Relaxed structures: Fm-3m LiI(110) on I-42d CuGaSe2(101)

4 cells of LiI(110) on 3 of CuGaSe2(101), with [1-11] along [1-3-1]; the film is strained by +3.7% and −0.6% in the plane and −0.8% along its normal. The learned potential PET-MAD placed the film on the substrate, for up to three pairs of terminations. DFT then relaxed up to 6 Å on each side of the interface, with the rest of the substrate held and the rest of the film rigid, and the same atoms of each slab alone.

The interface (30 Cu, 30 Ga, 36 I, 36 Li and 60 Se atoms), relaxed in r2SCAN+rVV10:
192
Lattice="8.3915 6.1885 0 -8.3915 6.1885 0 0 0 56" pbc="T T F"
Se -6.977 5.305 6.776
Se -1.382 5.305 6.776
Se 4.212 5.305 6.776
Se 1.314 2.914 7.787
Se -1.483 9.103 7.787
Se 4.111 9.103 7.787
Ga -5.987 7.027 7.965
Ga -0.393 7.027 7.965
Ga 5.201 7.027 7.965
Ga -2.809 4.657 8.561
Ga 2.785 4.657 8.561
Ga -0.012 10.845 8.561
Se -4.11 6.612 9.34
Se 1.484 6.612 9.34
Se 7.079 6.612 9.34
Cu 0.112 2.336 9.781
Cu -2.685 8.524 9.781
Cu 2.91 8.524 9.781
Se -1.396 4.105 10.478
Se 4.198 4.105 10.478
Se 1.401 10.294 10.478
Cu -5.627 5.978 11.093
Cu -0.032 5.978 11.093
Cu 5.562 5.978 11.093
Se 1.394 1.666 11.712
Se -1.404 7.855 11.712
Se 4.191 7.855 11.712
Ga -2.797 3.527 12.353
Ga 2.797 3.527 12.353
Ga 0 9.715 12.353
Se -4.217 5.39 12.977
Se 1.377 5.39 12.977
Se 6.971 5.39 12.977
Ga 0 1.065 13.6
Ga -2.797 7.253 13.6
Ga 2.797 7.253 13.6
Se -1.399 2.938 14.243
Se -4.196 9.126 14.243
Se 1.399 9.126 14.243
Cu -5.594 4.791 14.848
Cu 0 4.791 14.848
Cu 5.594 4.791 14.848
Se -6.971 6.654 15.472
Se -1.377 6.654 15.472
Se 4.217 6.654 15.472
Cu -2.797 2.329 16.095
Cu 2.797 2.329 16.095
Cu 0 8.518 16.095
Se -4.196 4.183 16.7
Se 1.399 4.183 16.7
Se -1.399 10.371 16.7
Ga -2.797 6.055 17.343
Ga 2.797 6.055 17.343
Ga 0 12.244 17.343
Se -1.42 1.73 17.967
Se -4.217 7.919 17.967
Se 1.377 7.919 17.967
Ga 0 3.593 18.591
Ga -2.797 9.782 18.591
Ga 2.797 9.782 18.591
Se -6.993 5.466 19.234
Se -1.399 5.466 19.234
Se 4.196 5.466 19.234
Cu -5.594 7.32 19.838
Cu 0 7.32 19.838
Cu 5.594 7.32 19.838
Se 1.42 2.994 20.462
Se -1.377 9.183 20.462
Se 4.217 9.183 20.462
Cu -2.797 4.858 21.086
Cu 2.797 4.858 21.086
Cu 0 11.046 21.086
Se -4.196 6.711 21.69
Se 1.399 6.711 21.69
Se 6.993 6.711 21.69
Ga 0 2.396 22.333
Ga -2.797 8.584 22.333
Ga 2.797 8.584 22.333
Se -1.42 4.259 22.957
Se 4.174 4.259 22.957
Se 1.377 10.447 22.957
Ga -5.594 6.122 23.581
Ga 0 6.122 23.581
Ga 5.594 6.122 23.581
Se 1.399 1.806 24.224
Se -1.399 7.995 24.224
Se 4.196 7.995 24.224
Cu -2.797 3.66 24.828
Cu 2.797 3.66 24.828
Cu 0 9.848 24.828
Se -4.174 5.523 25.452
Se 1.42 5.523 25.452
Se 7.014 5.523 25.452
Cu 0.021 1.183 26.095
Cu -2.758 7.351 26.095
Cu 2.822 7.372 26.1
Se -4.153 9.226 26.636
Se -1.401 3.037 26.667
Se 1.384 9.207 26.669
Ga -5.613 4.893 27.297
Ga -0.04 4.919 27.272
Ga 5.628 4.895 27.319
Se 4.295 6.817 27.919
Se -7.014 6.762 27.982
Se -1.437 6.769 28.01
Ga 2.848 2.435 28.501
Ga -2.677 2.473 28.65
Ga 0.036 8.615 28.606
Se 1.466 4.356 29.064
Se -4.208 4.327 29.187
Se -1.326 10.55 29.192
Cu 2.545 6.419 29.351
Cu -3.087 6.355 29.641
Cu -0.023 0.101 29.865
Se 1.28 7.965 30.523
Se -1.476 1.846 30.605
Se -4.441 8.055 30.557
Cu -3.016 9.863 30.628
Cu 2.41 9.988 30.589
Cu 0.037 3.552 30.714
I -7.174 5.435 32.198
Li 2.003 1.903 32.27
I -2.809 5.124 32.619
Li -2.835 2.109 32.725
I 5.341 5.106 32.748
I 1.216 4.657 32.786
Li -2.95 7.989 32.812
Li 1.149 7.428 32.925
Li -4.924 5.014 34.535
I 3.317 8.227 34.517
Li -0.806 11.245 34.496
I -0.818 8.24 34.633
I -0.871 1.833 34.749
Li -0.893 4.717 34.674
Li 3.409 4.753 34.743
I -4.997 8.031 34.764
Li 5.474 8.032 36.731
Li 1.299 8.187 36.746
I 1.286 11.201 36.689
Li 1.228 1.913 36.768
I -2.909 5.006 36.775
I 5.46 5.004 36.802
I 1.282 5.054 36.771
Li -2.884 8.063 36.794
I -0.816 1.921 38.846
Li -5.012 5.015 38.846
Li -0.816 5.015 38.846
Li 3.38 5.015 38.846
I -5.012 8.109 38.846
I -0.816 8.109 38.846
I 3.38 8.109 38.846
Li -0.816 11.204 38.846
Li 1.282 1.921 40.941
I -2.914 5.015 40.941
I 1.282 5.015 40.941
I 5.478 5.015 40.941
Li -2.914 8.109 40.941
Li 1.282 8.109 40.941
Li 5.478 8.109 40.941
I 1.282 11.204 40.941
I -0.816 1.921 43.035
Li -5.012 5.015 43.035
Li -0.816 5.015 43.035
Li 3.38 5.015 43.035
I -5.012 8.109 43.035
I -0.816 8.109 43.035
I 3.38 8.109 43.035
Li -0.816 11.204 43.035
Li 1.282 1.933 45.023
Li -2.914 8.121 45.023
Li 1.282 8.121 45.023
Li 5.478 8.121 45.023
I -2.916 5.013 45.099
I 1.28 5.013 45.099
I 5.476 5.013 45.099
I 1.28 11.201 45.099
I -0.814 1.918 47.139
I -5.01 8.107 47.139
I -0.814 8.107 47.139
I 3.382 8.107 47.139
Li -5.002 5.027 47.394
Li -0.806 5.027 47.394
Li 3.389 5.027 47.394
Li -0.807 11.215 47.394
Li 1.284 1.94 48.909
Li -2.912 8.128 48.909
Li 1.284 8.128 48.909
Li 5.479 8.128 48.909
I -2.906 5.013 49.303
I 1.29 5.013 49.303
I 5.485 5.013 49.303
I 1.289 11.201 49.303

The strained slab of Fm-3m LiI(110) alone (36 I and 36 Li atoms), relaxed in r2SCAN+rVV10:
72
Lattice="8.3915 6.1885 0 -8.3915 6.1885 0 0 0 30.24" pbc="T T F"
I -2.893 5.024 6.752
I 1.291 5.039 6.756
I 5.5 5.016 6.758
I 1.296 11.186 6.757
Li -2.91 2.321 7.22
Li 1.289 2.339 7.221
Li -2.905 8.498 7.221
Li 1.286 8.478 7.213
Li -4.995 5.084 8.666
Li -0.81 5.086 8.684
Li 3.399 5.096 8.664
Li -0.793 11.261 8.674
I -0.804 1.893 8.924
I -5.006 8.079 8.928
I -0.809 8.085 8.937
I 3.39 8.079 8.932
Li 1.29 2.051 11.047
I -2.906 5.008 10.966
I 1.289 5.01 10.965
I 5.484 5.011 10.963
Li -2.905 8.208 11.048
Li 1.292 8.231 11.048
Li 5.486 8.192 11.044
I 1.292 11.199 10.965
I -0.807 1.923 13.031
Li -5.003 5.017 13.031
Li -0.808 5.017 13.031
Li 3.388 5.017 13.031
I -5.003 8.111 13.031
I -0.807 8.111 13.031
I 3.388 8.111 13.031
Li -0.807 11.206 13.031
Li 1.29 1.923 15.126
I -2.905 5.017 15.126
I 1.29 5.017 15.126
I 5.486 5.017 15.126
Li -2.905 8.111 15.126
Li 1.29 8.111 15.126
Li 5.486 8.111 15.126
I 1.29 11.205 15.126
I -0.807 1.923 17.22
Li -5.003 5.017 17.22
Li -0.808 5.017 17.22
Li 3.388 5.017 17.22
I -5.003 8.111 17.22
I -0.807 8.111 17.22
I 3.388 8.111 17.22
Li -0.807 11.206 17.22
Li 1.291 1.935 19.208
Li -2.905 8.123 19.208
Li 1.291 8.123 19.208
Li 5.487 8.123 19.208
I -2.907 5.014 19.284
I 1.288 5.014 19.284
I 5.484 5.014 19.284
I 1.288 11.203 19.284
I -0.805 1.92 21.324
I -5.001 8.109 21.324
I -0.805 8.109 21.324
I 3.39 8.109 21.324
Li -4.994 5.028 21.579
Li -0.798 5.028 21.579
Li 3.398 5.028 21.579
Li -0.798 11.217 21.579
Li 1.292 1.942 23.094
Li -2.904 8.13 23.094
Li 1.292 8.13 23.094
Li 5.488 8.13 23.094
I -2.898 5.015 23.488
I 1.298 5.015 23.488
I 5.494 5.015 23.488
I 1.298 11.203 23.488

The interface (30 Cu, 30 Ga, 36 I, 36 Li and 60 Se atoms), relaxed in r2SCAN+rVV10:
192
Lattice="8.3915 6.1885 0 -8.3915 6.1885 0 0 0 56" pbc="T T F"
Se -1.78 1.667 6.651
Se -4.577 7.855 6.651
Se 1.018 7.855 6.651
Cu -0.081 0.382 7.342
Cu -2.878 6.571 7.342
Cu 2.717 6.571 7.342
Cu -0.322 2.949 7.937
Cu -3.119 9.137 7.937
Cu 2.475 9.137 7.937
Se -6.889 5.226 8.234
Se -1.294 5.226 8.234
Se 4.3 5.226 8.234
Ga -5.51 7.199 8.743
Ga 0.085 7.199 8.743
Ga 5.679 7.199 8.743
Se 1.42 2.841 9.488
Se -1.377 9.029 9.488
Se 4.217 9.029 9.488
Ga -2.793 4.752 10.084
Ga 2.802 4.752 10.084
Ga 0.004 10.941 10.084
Se -4.199 6.607 10.723
Se 1.395 6.607 10.723
Se 6.989 6.607 10.723
Cu -0.005 2.265 11.326
Cu -2.803 8.454 11.326
Cu 2.792 8.454 11.326
Se -1.377 4.126 11.95
Se 4.217 4.126 11.95
Se 1.42 10.314 11.95
Cu -5.594 5.989 12.574
Cu 0 5.989 12.574
Cu 5.594 5.989 12.574
Se 1.399 1.654 13.178
Se -1.399 7.842 13.178
Se 4.196 7.842 13.178
Ga -2.797 3.527 13.821
Ga 2.797 3.527 13.821
Ga 0 9.715 13.821
Se -4.217 5.39 14.445
Se 1.377 5.39 14.445
Se 6.971 5.39 14.445
Ga 0 1.065 15.069
Ga -2.797 7.253 15.069
Ga 2.797 7.253 15.069
Se -1.399 2.938 15.712
Se -4.196 9.126 15.712
Se 1.399 9.126 15.712
Cu -5.594 4.791 16.316
Cu 0 4.791 16.316
Cu 5.594 4.791 16.316
Se -6.971 6.654 16.94
Se -1.377 6.654 16.94
Se 4.217 6.654 16.94
Cu -2.797 2.329 17.564
Cu 2.797 2.329 17.564
Cu 0 8.518 17.564
Se -4.196 4.183 18.168
Se 1.399 4.183 18.168
Se -1.399 10.371 18.168
Ga -2.797 6.055 18.811
Ga 2.797 6.055 18.811
Ga 0 12.244 18.811
Se -1.42 1.73 19.435
Se -4.217 7.919 19.435
Se 1.377 7.919 19.435
Ga 0 3.593 20.059
Ga -2.797 9.782 20.059
Ga 2.797 9.782 20.059
Se -6.993 5.466 20.702
Se -1.399 5.466 20.702
Se 4.196 5.466 20.702
Cu -5.594 7.32 21.307
Cu 0 7.32 21.307
Cu 5.594 7.32 21.307
Se 1.42 2.994 21.93
Se -1.377 9.183 21.93
Se 4.217 9.183 21.93
Cu -2.797 4.858 22.554
Cu 2.797 4.858 22.554
Cu 0 11.046 22.554
Se -4.196 6.711 23.159
Se 1.399 6.711 23.159
Se 6.993 6.711 23.159
Ga 0 2.396 23.802
Ga -2.797 8.584 23.802
Ga 2.797 8.584 23.802
Se -1.42 4.259 24.425
Se 4.174 4.259 24.425
Se 1.377 10.447 24.425
Ga -5.594 6.122 25.049
Ga 0 6.122 25.049
Ga 5.594 6.122 25.049
Se 1.396 1.795 25.702
Se -1.391 8.006 25.693
Se 4.223 8.004 25.685
Cu 2.822 3.626 26.31
Cu -2.775 3.67 26.317
Cu 0.041 9.837 26.352
Se -4.167 5.535 26.906
Se 1.453 5.525 26.882
Se 7.005 5.509 26.913
Cu -2.802 7.404 27.544
Cu 0.056 1.133 27.585
Cu 2.929 7.287 27.564
Se -1.339 3.032 28.122
Se 1.581 9.225 28.091
Se -4.213 9.243 28.207
Ga -0.008 4.992 28.713
Ga -5.546 5.03 28.835
Ga 5.548 5.001 28.786
Se -1.485 6.754 29.428
Ga -0.322 8.781 29.387
Se -7.099 6.718 29.532
Se 4.158 6.78 29.537
Ga -2.856 2.516 29.928
Ga 2.561 2.498 29.933
Se -1.251 10.609 30.503
Se -4.011 4.498 30.608
Se 1.386 4.478 30.608
I -1.371 1.899 32.154
Li -0.508 4.587 32.445
I -4.861 8.126 32.422
Li 3.136 4.839 32.723
Li -5.154 4.131 32.838
I 2.991 7.616 32.942
I -0.921 7.397 33.008
Li -1.15 10.095 32.971
I 1.069 11.074 34.483
Li 5.251 7.725 34.553
Li 1.305 1.524 34.748
I 1.113 4.408 34.828
I -3.158 4.552 34.835
I 5.331 4.733 34.774
Li -2.918 7.407 34.88
Li 1.094 7.365 34.895
I -0.956 1.499 36.806
Li -5.168 4.524 36.842
I -5.103 7.693 36.816
Li -0.95 10.855 36.81
Li -1.002 4.474 36.867
Li 3.277 4.618 36.876
I 3.213 7.69 36.949
I -0.939 7.748 36.964
Li 1.149 1.51 38.959
I -3.047 4.604 38.959
I 1.149 4.604 38.959
I 5.345 4.604 38.959
Li -3.047 7.698 38.959
Li 1.149 7.698 38.959
Li 5.345 7.698 38.959
I 1.149 10.792 38.959
I -0.949 1.51 41.054
Li -5.145 4.604 41.054
Li -0.949 4.604 41.054
Li 3.247 4.604 41.054
I -5.145 7.698 41.054
I -0.949 7.698 41.054
I 3.247 7.698 41.054
Li -0.949 10.792 41.054
Li 1.149 1.51 43.148
I -3.047 4.604 43.148
I 1.149 4.604 43.148
I 5.345 4.604 43.148
Li -3.047 7.698 43.148
Li 1.149 7.698 43.148
Li 5.345 7.698 43.148
I 1.149 10.792 43.148
Li -5.144 4.616 45.136
Li -0.949 4.616 45.136
Li 3.247 4.616 45.136
Li -0.949 10.804 45.136
I -0.951 1.507 45.212
I -5.146 7.696 45.212
I -0.951 7.696 45.212
I 3.245 7.696 45.212
I -3.044 4.601 47.252
I 1.151 4.601 47.252
I 5.347 4.601 47.252
I 1.151 10.79 47.252
Li 1.159 1.521 47.507
Li -3.037 7.71 47.507
Li 1.159 7.71 47.507
Li 5.354 7.71 47.507
Li -5.143 4.623 49.022
Li -0.947 4.623 49.022
Li 3.249 4.623 49.022
Li -0.947 10.811 49.022
I -0.941 1.508 49.416
I -5.137 7.696 49.416
I -0.941 7.696 49.416
I 3.255 7.696 49.416
